Relaxed structures from a DFT study of an adlayer of CH on Si-terminated tetragonal WSi2(112)

They can include metastable forms and reference structures, such as a clean host or a free molecule. Learned potentials proposed many of the starting structures, and made any amorphous part.

A slab (C8H8Si60W24), relaxed in rev-vdW-DF2 with the first 48 atoms held:
100
Lattice="12.8777 0 0 -3.2607 9.6582 0 0 0 25" pbc="T T F"
Si 3.079 3.092 6
Si 9.518 3.092 6
Si -0.154 6.311 6
Si 6.285 6.311 6
Si 3.051 9.531 6
Si 9.49 9.531 6
Si 5.51 2.3 6.67
Si 11.949 2.3 6.67
Si 2.276 5.519 6.67
Si 8.715 5.519 6.67
Si -0.957 8.739 6.67
Si 5.482 8.739 6.67
W 1.479 1.485 7.322
W 7.918 1.485 7.322
W 4.685 4.705 7.322
W 11.124 4.705 7.322
W 1.451 7.924 7.322
W 7.89 7.924 7.322
Si 3.887 0.671 7.973
Si 10.326 0.671 7.973
Si 0.654 3.89 7.973
Si 7.093 3.89 7.973
Si 3.86 7.109 7.973
Si 10.299 7.109 7.973
Si 3.085 3.098 8.643
Si 9.524 3.098 8.643
Si -0.148 6.317 8.643
Si 6.29 6.317 8.643
Si 3.057 9.537 8.643
Si 9.496 9.537 8.643
W 5.493 2.283 9.294
W 11.932 2.283 9.294
W 2.26 5.503 9.294
W 8.699 5.503 9.294
W -0.973 8.722 9.294
W 5.465 8.722 9.294
Si 1.462 1.468 9.946
Si 7.901 1.468 9.946
Si 4.668 4.688 9.946
Si 11.107 4.688 9.946
Si 1.435 7.907 9.946
Si 7.874 7.907 9.946
Si 3.893 0.676 10.616
Si 10.332 0.676 10.616
Si 0.66 3.896 10.616
Si 7.099 3.896 10.616
Si 3.866 7.115 10.616
Si 10.304 7.115 10.616
W 3.085 3.107 11.28
W 9.521 3.092 11.329
W -0.147 6.313 11.314
W 6.316 6.324 11.305
W 9.491 9.512 11.302
W 3.042 9.553 11.379
Si 11.935 2.3 11.916
Si 8.73 5.524 11.92
Si -0.96 8.706 11.92
Si 5.463 8.754 11.925
Si 5.466 2.317 11.951
Si 2.266 5.494 11.978
Si 1.445 1.452 12.521
Si 4.691 4.765 12.528
Si 7.892 7.944 12.632
Si 7.882 1.545 12.697
Si 11.165 4.711 12.653
Si 1.513 7.882 12.688
W 3.831 0.692 13.18
W 10.335 0.694 13.194
W 0.706 3.834 13.172
W 7.08 3.978 13.196
W 3.909 7.087 13.155
W 10.35 7.101 13.221
Si 9.341 3.183 13.912
Si 6.162 6.459 13.903
Si 9.307 9.611 13.901
Si 2.831 2.852 13.951
Si -0.19 6.48 14.001
Si 6.289 0.272 14.081
C 0.725 8.232 14.439
Si 5.588 8.758 14.446
Si 12.087 2.315 14.47
Si 8.866 5.545 14.458
Si -0.957 8.986 14.484
Si 2.679 5.427 14.635
Si 5.34 3.146 14.761
C 3.83 8.544 14.928
C 5.19 1.352 15.046
C 10.345 2.133 14.999
C 0.847 5.292 14.964
C 7.137 5.426 15.027
C -2.604 8.532 15.032
C 3.701 3.926 15.292
H 1.387 8.175 15.307
H 0.46 4.912 15.916
H 4.804 0.932 15.986
H 9.992 1.875 16.001
H 6.804 5.218 16.047
H 3.558 8.299 15.96
H 9.916 8.305 16.039
H 3.306 3.485 16.23

A slab (C8H8Si60W24), relaxed in rev-vdW-DF2 with the first 48 atoms held:
100
Lattice="12.8777 0 0 -3.2607 9.6582 0 0 0 25" pbc="T T F"
Si 3.079 3.092 6
Si 9.518 3.092 6
Si -0.154 6.311 6
Si 6.285 6.311 6
Si 3.051 9.531 6
Si 9.49 9.531 6
Si 5.51 2.3 6.67
Si 11.949 2.3 6.67
Si 2.276 5.519 6.67
Si 8.715 5.519 6.67
Si -0.957 8.739 6.67
Si 5.482 8.739 6.67
W 1.479 1.485 7.322
W 7.918 1.485 7.322
W 4.685 4.705 7.322
W 11.124 4.705 7.322
W 1.451 7.924 7.322
W 7.89 7.924 7.322
Si 3.887 0.671 7.973
Si 10.326 0.671 7.973
Si 0.654 3.89 7.973
Si 7.093 3.89 7.973
Si 3.86 7.109 7.973
Si 10.299 7.109 7.973
Si 3.085 3.098 8.643
Si 9.524 3.098 8.643
Si -0.148 6.317 8.643
Si 6.29 6.317 8.643
Si 3.057 9.537 8.643
Si 9.496 9.537 8.643
W 5.493 2.283 9.294
W 11.932 2.283 9.294
W 2.26 5.503 9.294
W 8.699 5.503 9.294
W -0.973 8.722 9.294
W 5.465 8.722 9.294
Si 1.462 1.468 9.946
Si 7.901 1.468 9.946
Si 4.668 4.688 9.946
Si 11.107 4.688 9.946
Si 1.435 7.907 9.946
Si 7.874 7.907 9.946
Si 3.893 0.676 10.616
Si 10.332 0.676 10.616
Si 0.66 3.896 10.616
Si 7.099 3.896 10.616
Si 3.866 7.115 10.616
Si 10.304 7.115 10.616
W 6.27 6.305 11.222
W 3.088 3.098 11.275
W 3.05 9.537 11.293
W 9.496 9.538 11.278
W 9.53 3.104 11.375
W -0.14 6.314 11.389
Si 5.419 8.743 11.91
Si 5.516 2.296 11.956
Si 11.948 2.269 11.993
Si 2.288 5.526 11.973
Si 8.646 5.498 12.024
Si -0.979 8.737 11.972
Si 7.892 7.896 12.411
Si 1.516 1.525 12.517
Si 4.717 4.727 12.545
Si 7.945 1.502 12.729
Si 11.143 4.729 12.721
Si 1.479 7.963 12.734
W 10.353 0.618 13.179
W 3.884 0.688 13.162
W 0.723 3.85 13.179
W 7.011 3.928 13.212
W 3.912 7.138 13.223
W 10.223 7.154 13.16
Si 3.037 3.148 13.838
Si -0.243 6.484 14.033
Si 9.187 9.236 13.987
Si 3.029 9.434 13.975
Si 9.652 3.151 14.05
Si 6.098 8.217 14.282
Si 5.774 2.084 14.495
Si 2.455 5.428 14.538
Si 8.47 5.932 14.572
Si -0.33 2.165 14.681
Si 5.625 5.558 14.729
Si -1.116 9.36 14.665
C 10.736 2.006 14.996
C 3.992 2.063 14.966
C 8.44 4.139 15.003
C 0.706 5.276 14.987
C -1.304 7.581 15.027
C 0.567 0.59 15.265
C 6.917 6.812 15.296
C 3.964 5.959 15.396
H 10.34 1.704 15.973
H 3.571 1.89 15.962
H 8.183 3.767 16.003
H 0.381 5.058 16.01
H -1.586 7.183 16.009
H 0.208 0.198 16.238
H 3.887 6.611 16.278
H 7.018 7.068 16.366

A slab (C8H8Si60W24), relaxed in rev-vdW-DF2 with the first 48 atoms held:
100
Lattice="12.8777 0 0 -3.2607 9.6582 0 0 0 25" pbc="T T F"
Si 3.079 3.092 6
Si 9.518 3.092 6
Si -0.154 6.311 6
Si 6.285 6.311 6
Si 3.051 9.531 6
Si 9.49 9.531 6
Si 5.51 2.3 6.67
Si 11.949 2.3 6.67
Si 2.276 5.519 6.67
Si 8.715 5.519 6.67
Si -0.957 8.739 6.67
Si 5.482 8.739 6.67
W 1.479 1.485 7.322
W 7.918 1.485 7.322
W 4.685 4.705 7.322
W 11.124 4.705 7.322
W 1.451 7.924 7.322
W 7.89 7.924 7.322
Si 3.887 0.671 7.973
Si 10.326 0.671 7.973
Si 0.654 3.89 7.973
Si 7.093 3.89 7.973
Si 3.86 7.109 7.973
Si 10.299 7.109 7.973
Si 3.085 3.098 8.643
Si 9.524 3.098 8.643
Si -0.148 6.317 8.643
Si 6.29 6.317 8.643
Si 3.057 9.537 8.643
Si 9.496 9.537 8.643
W 5.493 2.283 9.294
W 11.932 2.283 9.294
W 2.26 5.503 9.294
W 8.699 5.503 9.294
W -0.973 8.722 9.294
W 5.465 8.722 9.294
Si 1.462 1.468 9.946
Si 7.901 1.468 9.946
Si 4.668 4.688 9.946
Si 11.107 4.688 9.946
Si 1.435 7.907 9.946
Si 7.874 7.907 9.946
Si 3.893 0.676 10.616
Si 10.332 0.676 10.616
Si 0.66 3.896 10.616
Si 7.099 3.896 10.616
Si 3.866 7.115 10.616
Si 10.304 7.115 10.616
W 3.11 3.092 11.288
W 6.275 6.305 11.253
W 3.054 9.535 11.324
W 9.502 9.543 11.272
W 9.519 3.1 11.391
W -0.156 6.33 11.384
Si 5.509 2.291 11.912
Si 2.268 5.528 11.912
Si 8.712 5.505 11.943
Si 5.454 8.725 11.947
Si 11.944 2.276 11.968
Si -0.971 8.753 11.97
Si 1.495 1.537 12.498
Si 7.849 7.907 12.483
Si 4.696 4.71 12.602
Si 7.991 1.443 12.722
Si 11.166 4.753 12.735
Si 1.452 7.959 12.709
W 0.701 3.861 13.149
W 10.39 0.6 13.175
W 3.895 0.721 13.198
W 7.074 3.94 13.215
W 3.921 7.057 13.201
W 10.233 7.189 13.155
Si 2.89 3.136 13.874
Si 6.256 6.293 13.914
Si 6.165 0.069 14.002
Si 9.226 9.274 13.971
Si 9.794 3.252 14.073
Si -0.262 6.508 14.057
C 7.148 1.764 14.43
Si 2.389 5.518 14.433
Si 5.498 2.598 14.473
Si 8.573 5.928 14.5
Si 5.656 8.662 14.493
Si -0.331 2.168 14.669
Si -1.109 9.382 14.684
C 10.746 2.026 15.013
C 3.87 2.126 15.047
C 8.508 4.181 14.985
C 0.666 5.254 14.968
C 3.877 8.5 14.963
C -1.271 7.617 15.061
C 0.589 0.623 15.273
H 7.798 1.725 15.308
H 3.523 8.143 15.934
H 10.344 1.746 15.994
H 8.183 3.816 15.964
H 0.372 5.01 15.993
H -1.597 7.207 16.024
H 3.521 1.955 16.068
H 0.201 0.218 16.229

A slab (C10H10Si60W24), relaxed in rev-vdW-DF2 with the first 48 atoms held:
104
Lattice="12.8777 0 0 -3.2607 9.6582 0 0 0 25" pbc="T T F"
Si 3.079 3.092 6
Si 9.518 3.092 6
Si -0.154 6.311 6
Si 6.285 6.311 6
Si 3.051 9.531 6
Si 9.49 9.531 6
Si 5.51 2.3 6.67
Si 11.949 2.3 6.67
Si 2.276 5.519 6.67
Si 8.715 5.519 6.67
Si -0.957 8.739 6.67
Si 5.482 8.739 6.67
W 1.479 1.485 7.322
W 7.918 1.485 7.322
W 4.685 4.705 7.322
W 11.124 4.705 7.322
W 1.451 7.924 7.322
W 7.89 7.924 7.322
Si 3.887 0.671 7.973
Si 10.326 0.671 7.973
Si 0.654 3.89 7.973
Si 7.093 3.89 7.973
Si 3.86 7.109 7.973
Si 10.299 7.109 7.973
Si 3.085 3.098 8.643
Si 9.524 3.098 8.643
Si -0.148 6.317 8.643
Si 6.29 6.317 8.643
Si 3.057 9.537 8.643
Si 9.496 9.537 8.643
W 5.493 2.283 9.294
W 11.932 2.283 9.294
W 2.26 5.503 9.294
W 8.699 5.503 9.294
W -0.973 8.722 9.294
W 5.465 8.722 9.294
Si 1.462 1.468 9.946
Si 7.901 1.468 9.946
Si 4.668 4.688 9.946
Si 11.107 4.688 9.946
Si 1.435 7.907 9.946
Si 7.874 7.907 9.946
Si 3.893 0.676 10.616
Si 10.332 0.676 10.616
Si 0.66 3.896 10.616
Si 7.099 3.896 10.616
Si 3.866 7.115 10.616
Si 10.304 7.115 10.616
W 6.276 6.31 11.18
W 3.099 3.097 11.281
W 3.059 9.533 11.315
W 9.51 9.546 11.267
W 9.511 3.109 11.399
W -0.151 6.323 11.397
Si 5.5 2.286 11.928
Si 11.947 2.274 11.979
Si 2.276 5.524 11.963
Si 8.639 5.532 11.987
Si -0.968 8.739 11.976
Si 5.461 8.663 12.04
Si 7.86 7.946 12.398
Si 1.496 1.516 12.485
Si 4.724 4.757 12.465
Si 7.976 1.457 12.684
Si 11.153 4.755 12.713
Si 1.498 7.939 12.764
W 10.385 0.61 13.158
W 3.91 0.678 13.204
W 0.703 3.849 13.161
W 7.025 3.938 13.235
W 3.898 7.05 13.249
W 10.193 7.188 13.155
Si 2.858 3.022 13.851
Si 6.238 0.041 14.004
Si 9.146 9.226 14.024
Si 9.717 3.392 14.099
Si -0.277 6.509 14.063
C 7.212 1.799 14.425
Si 5.504 2.5 14.447
Si 2.358 5.408 14.513
Si -0.432 2.155 14.629
Si 8.4 6.166 14.599
Si 5.855 8.481 14.584
Si 5.633 5.59 14.675
Si -1.146 9.375 14.68
C 3.874 2.113 15.048
C 10.623 2.055 14.968
C 8.48 4.39 15.018
C 0.623 5.256 14.998
C -1.331 7.604 15.05
C 4.026 8.544 14.969
C 0.524 0.616 15.264
H 7.856 1.732 15.306
C 6.779 6.935 15.34
C 3.937 5.677 15.356
H 3.61 8.206 15.924
H 10.251 1.777 15.963
H 8.122 3.99 15.976
H 0.298 4.995 16.01
H -1.646 7.204 16.022
H 3.532 1.944 16.072
H 0.197 0.271 16.265
H 3.838 6.298 16.259
H 6.912 7.032 16.434

A slab (C10H10Si60W24), relaxed in rev-vdW-DF2 with the first 48 atoms held:
104
Lattice="12.8777 0 0 -3.2607 9.6582 0 0 0 25" pbc="T T F"
Si 3.079 3.092 6
Si 9.518 3.092 6
Si -0.154 6.311 6
Si 6.285 6.311 6
Si 3.051 9.531 6
Si 9.49 9.531 6
Si 5.51 2.3 6.67
Si 11.949 2.3 6.67
Si 2.276 5.519 6.67
Si 8.715 5.519 6.67
Si -0.957 8.739 6.67
Si 5.482 8.739 6.67
W 1.479 1.485 7.322
W 7.918 1.485 7.322
W 4.685 4.705 7.322
W 11.124 4.705 7.322
W 1.451 7.924 7.322
W 7.89 7.924 7.322
Si 3.887 0.671 7.973
Si 10.326 0.671 7.973
Si 0.654 3.89 7.973
Si 7.093 3.89 7.973
Si 3.86 7.109 7.973
Si 10.299 7.109 7.973
Si 3.085 3.098 8.643
Si 9.524 3.098 8.643
Si -0.148 6.317 8.643
Si 6.29 6.317 8.643
Si 3.057 9.537 8.643
Si 9.496 9.537 8.643
W 5.493 2.283 9.294
W 11.932 2.283 9.294
W 2.26 5.503 9.294
W 8.699 5.503 9.294
W -0.973 8.722 9.294
W 5.465 8.722 9.294
Si 1.462 1.468 9.946
Si 7.901 1.468 9.946
Si 4.668 4.688 9.946
Si 11.107 4.688 9.946
Si 1.435 7.907 9.946
Si 7.874 7.907 9.946
Si 3.893 0.676 10.616
Si 10.332 0.676 10.616
Si 0.66 3.896 10.616
Si 7.099 3.896 10.616
Si 3.866 7.115 10.616
Si 10.304 7.115 10.616
W 9.498 9.546 11.202
W 3.084 3.078 11.297
W -0.162 6.342 11.328
W 6.291 6.308 11.26
W 3.087 9.528 11.315
W 9.525 3.109 11.393
Si 5.507 2.249 11.92
Si 2.237 5.509 11.899
Si -1.004 8.742 11.907
Si 11.933 2.259 12.021
Si 8.672 5.546 11.994
Si 5.5 8.671 12.024
Si 1.464 1.536 12.5
Si 4.644 4.677 12.454
Si 7.942 7.99 12.501
Si 1.464 7.937 12.624
Si 8.05 1.431 12.706
Si 11.155 4.839 12.755
W 10.419 0.566 13.248
W 3.928 0.658 13.208
W 0.662 3.928 13.173
W 7.029 3.885 13.178
W 3.866 7.015 13.172
W 10.261 7.245 13.202
Si 2.828 3.115 13.875
Si 6.283 0.045 13.974
Si 9.692 3.434 14.071
Si 5.851 5.869 14.098
Si -0.376 6.933 14.197
C 7.213 1.769 14.431
Si 5.514 2.504 14.441
Si 2.205 5.647 14.394
Si -1.505 9.395 14.373
Si -0.511 2.199 14.586
Si 5.802 8.537 14.63
Si 8.877 9.046 14.787
C 0.471 5.459 14.927
Si 8.466 6.231 14.904
C 0.118 8.684 14.851
C 3.86 2.138 15.016
C 10.561 2.1 14.979
C 8.429 4.411 14.969
C 3.972 8.47 14.965
C 0.465 0.735 15.343
H 7.864 1.729 15.31
C 6.731 6.959 15.278
C 9.608 7.474 15.477
H 0.714 8.767 15.768
H 8.106 3.962 15.921
H 0.208 5.12 15.935
H 3.567 8.095 15.912
H 3.527 1.864 16.022
H 10.203 1.876 15.991
H -2.503 7.513 16.256
H 0.701 0.841 16.414
H 6.581 6.815 16.362

A slab (C10H10Si60W24), relaxed in rev-vdW-DF2 with the first 48 atoms held:
104
Lattice="12.8777 0 0 -3.2607 9.6582 0 0 0 25" pbc="T T F"
Si 3.079 3.092 6
Si 9.518 3.092 6
Si -0.154 6.311 6
Si 6.285 6.311 6
Si 3.051 9.531 6
Si 9.49 9.531 6
Si 5.51 2.3 6.67
Si 11.949 2.3 6.67
Si 2.276 5.519 6.67
Si 8.715 5.519 6.67
Si -0.957 8.739 6.67
Si 5.482 8.739 6.67
W 1.479 1.485 7.322
W 7.918 1.485 7.322
W 4.685 4.705 7.322
W 11.124 4.705 7.322
W 1.451 7.924 7.322
W 7.89 7.924 7.322
Si 3.887 0.671 7.973
Si 10.326 0.671 7.973
Si 0.654 3.89 7.973
Si 7.093 3.89 7.973
Si 3.86 7.109 7.973
Si 10.299 7.109 7.973
Si 3.085 3.098 8.643
Si 9.524 3.098 8.643
Si -0.148 6.317 8.643
Si 6.29 6.317 8.643
Si 3.057 9.537 8.643
Si 9.496 9.537 8.643
W 5.493 2.283 9.294
W 11.932 2.283 9.294
W 2.26 5.503 9.294
W 8.699 5.503 9.294
W -0.973 8.722 9.294
W 5.465 8.722 9.294
Si 1.462 1.468 9.946
Si 7.901 1.468 9.946
Si 4.668 4.688 9.946
Si 11.107 4.688 9.946
Si 1.435 7.907 9.946
Si 7.874 7.907 9.946
Si 3.893 0.676 10.616
Si 10.332 0.676 10.616
Si 0.66 3.896 10.616
Si 7.099 3.896 10.616
Si 3.866 7.115 10.616
Si 10.304 7.115 10.616
W 3.077 3.099 11.189
W 9.53 3.086 11.336
W -0.145 6.321 11.331
W 6.325 6.323 11.307
W 9.493 9.527 11.297
W 3.039 9.569 11.381
Si 8.73 5.499 11.891
Si -0.986 8.732 11.93
Si 5.455 8.749 11.926
Si 5.431 2.329 11.968
Si 11.944 2.284 11.961
Si 2.26 5.439 12.024
Si 1.506 1.54 12.465
Si 4.677 4.78 12.475
Si 7.864 7.922 12.59
Si 7.911 1.542 12.691
Si 11.196 4.637 12.723
Si 1.529 7.918 12.661
W 3.894 7.079 13.146
W 10.371 0.632 13.214
W 3.795 0.737 13.246
W 0.705 3.817 13.236
W 7.07 3.954 13.192
W 10.344 7.084 13.204
Si 9.298 9.467 13.85
Si 6.056 6.342 13.917
Si -0.133 6.579 13.932
Si 9.355 3.31 13.985
Si 6.333 0.248 14.071
Si 8.68 5.731 14.398
C 0.738 8.281 14.43
Si 12.032 2.195 14.541
C 10.381 5.036 14.472
Si 5.609 8.704 14.451
Si -0.959 8.992 14.514
Si 5.15 2.99 14.557
Si 2.614 5.297 14.551
Si 2.428 2.411 14.667
C 0.785 5.354 14.932
C 3.854 8.521 14.931
C 10.274 2.112 15.001
C -2.589 8.493 15.038
C 5.208 1.264 15.068
C 7.063 5.349 15.071
C 3.56 3.784 15.321
H 1.404 8.194 15.29
C 0.742 2.471 15.376
H 10.976 4.923 15.382
H 0.372 5.063 15.904
H 4.869 0.857 16.028
H 9.904 1.772 15.972
H 3.563 8.3 15.963
H 9.917 8.302 16.049
H 6.775 5.138 16.103
H 0.641 3.108 16.268
H 3.715 3.883 16.411

A slab (C10H10Si60W24), relaxed in rev-vdW-DF2 with the first 48 atoms held:
104
Lattice="12.8777 0 0 -3.2607 9.6582 0 0 0 25" pbc="T T F"
Si 3.079 3.092 6
Si 9.518 3.092 6
Si -0.154 6.311 6
Si 6.285 6.311 6
Si 3.051 9.531 6
Si 9.49 9.531 6
Si 5.51 2.3 6.67
Si 11.949 2.3 6.67
Si 2.276 5.519 6.67
Si 8.715 5.519 6.67
Si -0.957 8.739 6.67
Si 5.482 8.739 6.67
W 1.479 1.485 7.322
W 7.918 1.485 7.322
W 4.685 4.705 7.322
W 11.124 4.705 7.322
W 1.451 7.924 7.322
W 7.89 7.924 7.322
Si 3.887 0.671 7.973
Si 10.326 0.671 7.973
Si 0.654 3.89 7.973
Si 7.093 3.89 7.973
Si 3.86 7.109 7.973
Si 10.299 7.109 7.973
Si 3.085 3.098 8.643
Si 9.524 3.098 8.643
Si -0.148 6.317 8.643
Si 6.29 6.317 8.643
Si 3.057 9.537 8.643
Si 9.496 9.537 8.643
W 5.493 2.283 9.294
W 11.932 2.283 9.294
W 2.26 5.503 9.294
W 8.699 5.503 9.294
W -0.973 8.722 9.294
W 5.465 8.722 9.294
Si 1.462 1.468 9.946
Si 7.901 1.468 9.946
Si 4.668 4.688 9.946
Si 11.107 4.688 9.946
Si 1.435 7.907 9.946
Si 7.874 7.907 9.946
Si 3.893 0.676 10.616
Si 10.332 0.676 10.616
Si 0.66 3.896 10.616
Si 7.099 3.896 10.616
Si 3.866 7.115 10.616
Si 10.304 7.115 10.616
W 6.284 6.311 11.172
W 3.111 3.106 11.327
W 3.06 9.52 11.316
W 9.514 9.555 11.273
W 9.517 3.099 11.404
W -0.163 6.33 11.405
Si 5.497 2.263 11.941
Si 2.279 5.516 11.903
Si 11.97 2.265 11.984
Si 8.64 5.52 11.982
Si 5.464 8.676 12.02
Si -0.989 8.755 11.977
Si 4.75 4.726 12.385
Si 7.853 7.95 12.399
Si 1.543 1.549 12.556
Si 7.973 1.425 12.682
Si 11.154 4.745 12.706
Si 1.437 7.965 12.71
W 10.381 0.604 13.168
W 3.925 0.667 13.213
W 0.731 3.869 13.165
W 7.04 3.901 13.226
W 3.912 7.045 13.197
W 10.158 7.183 13.15
Si 9.16 9.241 14.021
Si 2.97 9.654 14.047
Si 9.716 3.368 14.091
Si 2.998 3.474 14.094
Si -0.486 6.482 14.102
Si 2.107 5.819 14.329
C 7.231 1.737 14.431
Si 5.514 2.438 14.444
Si 5.641 5.608 14.498
Si -0.407 2.187 14.627
Si 8.373 6.127 14.597
Si 5.844 8.445 14.599
Si -1.129 9.46 14.711
C 3.799 5.244 14.94
C 3.84 2.13 15.019
C 10.645 2.054 14.964
C 8.476 4.354 15.018
C 0.522 5.273 14.987
C 4.016 8.455 14.987
C -1.369 7.699 15.091
C 0.521 0.652 15.273
H 7.88 1.691 15.31
C 6.731 6.877 15.359
H 3.618 8.045 15.925
H 10.29 1.782 15.968
H 3.557 1.88 16.045
H 8.128 3.95 15.978
H 0.355 5.02 16.038
H 3.692 5.4 16.038
H -1.761 7.338 16.051
H 0.173 0.286 16.26
H 6.846 6.933 16.456

A slab (C11H11Si60W24), relaxed in rev-vdW-DF2 with the first 48 atoms held:
106
Lattice="12.8777 0 0 -3.2607 9.6582 0 0 0 25" pbc="T T F"
Si 3.079 3.092 6
Si 9.518 3.092 6
Si -0.154 6.311 6
Si 6.285 6.311 6
Si 3.051 9.531 6
Si 9.49 9.531 6
Si 5.51 2.3 6.67
Si 11.949 2.3 6.67
Si 2.276 5.519 6.67
Si 8.715 5.519 6.67
Si -0.957 8.739 6.67
Si 5.482 8.739 6.67
W 1.479 1.485 7.322
W 7.918 1.485 7.322
W 4.685 4.705 7.322
W 11.124 4.705 7.322
W 1.451 7.924 7.322
W 7.89 7.924 7.322
Si 3.887 0.671 7.973
Si 10.326 0.671 7.973
Si 0.654 3.89 7.973
Si 7.093 3.89 7.973
Si 3.86 7.109 7.973
Si 10.299 7.109 7.973
Si 3.085 3.098 8.643
Si 9.524 3.098 8.643
Si -0.148 6.317 8.643
Si 6.29 6.317 8.643
Si 3.057 9.537 8.643
Si 9.496 9.537 8.643
W 5.493 2.283 9.294
W 11.932 2.283 9.294
W 2.26 5.503 9.294
W 8.699 5.503 9.294
W -0.973 8.722 9.294
W 5.465 8.722 9.294
Si 1.462 1.468 9.946
Si 7.901 1.468 9.946
Si 4.668 4.688 9.946
Si 11.107 4.688 9.946
Si 1.435 7.907 9.946
Si 7.874 7.907 9.946
Si 3.893 0.676 10.616
Si 10.332 0.676 10.616
Si 0.66 3.896 10.616
Si 7.099 3.896 10.616
Si 3.866 7.115 10.616
Si 10.304 7.115 10.616
W 6.287 6.311 11.188
W 9.501 9.541 11.204
W 3.086 3.095 11.3
W -0.152 6.335 11.336
W 3.089 9.535 11.31
W 9.517 3.115 11.395
Si 5.488 2.27 11.926
Si -0.999 8.732 11.896
Si 11.934 2.25 12.016
Si 2.253 5.512 11.958
Si 8.628 5.549 12.019
Si 5.492 8.639 12.057
Si 4.703 4.763 12.439
Si 1.468 1.515 12.484
Si 7.931 7.988 12.474
Si 8.041 1.454 12.695
Si 11.148 4.824 12.732
Si 1.48 7.902 12.701
W 3.927 0.64 13.188
W 10.419 0.559 13.239
W 0.673 3.893 13.174
W 6.987 3.906 13.212
W 3.847 7.053 13.233
W 10.254 7.227 13.187
Si 6.291 0.09 13.943
Si 2.808 3.046 13.884
Si 9.713 3.42 14.079
Si -0.382 6.842 14.156
C 7.202 1.802 14.423
Si -1.47 9.329 14.364
Si 5.485 2.491 14.455
Si 2.234 5.504 14.498
Si -0.47 2.168 14.596
Si 5.543 5.519 14.637
Si 5.776 8.451 14.589
Si 8.355 6.189 14.826
C 0.198 8.614 14.758
Si 8.863 9.039 14.751
C 3.843 2.063 15.01
C 10.595 2.085 14.98
C 8.431 4.375 14.973
C 0.481 5.426 14.954
C 3.951 8.54 14.962
C 0.492 0.674 15.339
H 7.848 1.745 15.304
C 3.851 5.64 15.308
C 6.637 6.874 15.319
C 9.516 7.431 15.403
H 0.807 8.655 15.67
H 8.124 3.945 15.938
H 0.162 5.066 15.939
H 3.515 8.226 15.916
H 3.511 1.778 16.013
H 10.231 1.854 15.99
H 3.797 6.251 16.224
H 10.246 7.431 16.218
H 0.7 0.765 16.418
H 6.726 6.968 16.418

A slab (C11H11Si60W24), relaxed in rev-vdW-DF2 with the first 48 atoms held:
106
Lattice="12.8777 0 0 -3.2607 9.6582 0 0 0 25" pbc="T T F"
Si 3.079 3.092 6
Si 9.518 3.092 6
Si -0.154 6.311 6
Si 6.285 6.311 6
Si 3.051 9.531 6
Si 9.49 9.531 6
Si 5.51 2.3 6.67
Si 11.949 2.3 6.67
Si 2.276 5.519 6.67
Si 8.715 5.519 6.67
Si -0.957 8.739 6.67
Si 5.482 8.739 6.67
W 1.479 1.485 7.322
W 7.918 1.485 7.322
W 4.685 4.705 7.322
W 11.124 4.705 7.322
W 1.451 7.924 7.322
W 7.89 7.924 7.322
Si 3.887 0.671 7.973
Si 10.326 0.671 7.973
Si 0.654 3.89 7.973
Si 7.093 3.89 7.973
Si 3.86 7.109 7.973
Si 10.299 7.109 7.973
Si 3.085 3.098 8.643
Si 9.524 3.098 8.643
Si -0.148 6.317 8.643
Si 6.29 6.317 8.643
Si 3.057 9.537 8.643
Si 9.496 9.537 8.643
W 5.493 2.283 9.294
W 11.932 2.283 9.294
W 2.26 5.503 9.294
W 8.699 5.503 9.294
W -0.973 8.722 9.294
W 5.465 8.722 9.294
Si 1.462 1.468 9.946
Si 7.901 1.468 9.946
Si 4.668 4.688 9.946
Si 11.107 4.688 9.946
Si 1.435 7.907 9.946
Si 7.874 7.907 9.946
Si 3.893 0.676 10.616
Si 10.332 0.676 10.616
Si 0.66 3.896 10.616
Si 7.099 3.896 10.616
Si 3.866 7.115 10.616
Si 10.304 7.115 10.616
W 6.297 6.311 11.187
W 9.502 9.549 11.207
W 3.094 3.094 11.338
W -0.164 6.337 11.329
W 3.089 9.523 11.306
W 9.52 3.111 11.399
Si 5.483 2.243 11.942
Si 2.253 5.5 11.901
Si -1.014 8.747 11.912
Si 11.95 2.251 12.025
Si 8.636 5.544 12.019
Si 5.495 8.649 12.034
Si 4.727 4.72 12.366
Si 7.922 7.99 12.472
Si 1.504 1.559 12.551
Si 1.458 7.93 12.604
Si 8.038 1.426 12.695
Si 11.154 4.851 12.761
W 3.934 0.616 13.212
W 10.411 0.552 13.245
W 0.681 3.924 13.186
W 7.003 3.868 13.203
W 3.864 7.038 13.185
W 10.229 7.253 13.196
Si 6.28 0.034 13.977
Si 9.696 3.423 14.067
Si 2.94 3.469 14.118
Si 2.058 5.829 14.318
Si -0.468 6.962 14.253
C 7.219 1.744 14.43
Si -1.518 9.444 14.391
Si 5.494 2.429 14.451
Si 5.584 5.537 14.476
Si -0.479 2.215 14.615
Si 5.769 8.422 14.605
Si 8.337 6.187 14.843
Si 8.844 9.064 14.778
C 3.755 5.215 14.92
C 0.083 8.686 14.883
C 3.807 2.077 14.976
C 10.578 2.094 14.966
C 8.425 4.375 14.979
C 0.411 5.489 14.953
C 3.944 8.451 14.973
H 7.87 1.702 15.307
C 6.596 6.833 15.347
C 0.435 0.723 15.392
C 9.48 7.446 15.418
H 0.672 8.781 15.805
H 8.123 3.933 15.94
H 3.52 8.075 15.914
H 3.511 1.729 15.973
H 10.223 1.862 15.979
H 0.239 5.159 15.983
H 3.653 5.375 16.017
H 10.211 7.441 16.233
H 6.658 6.885 16.45
H 0.647 0.803 16.47
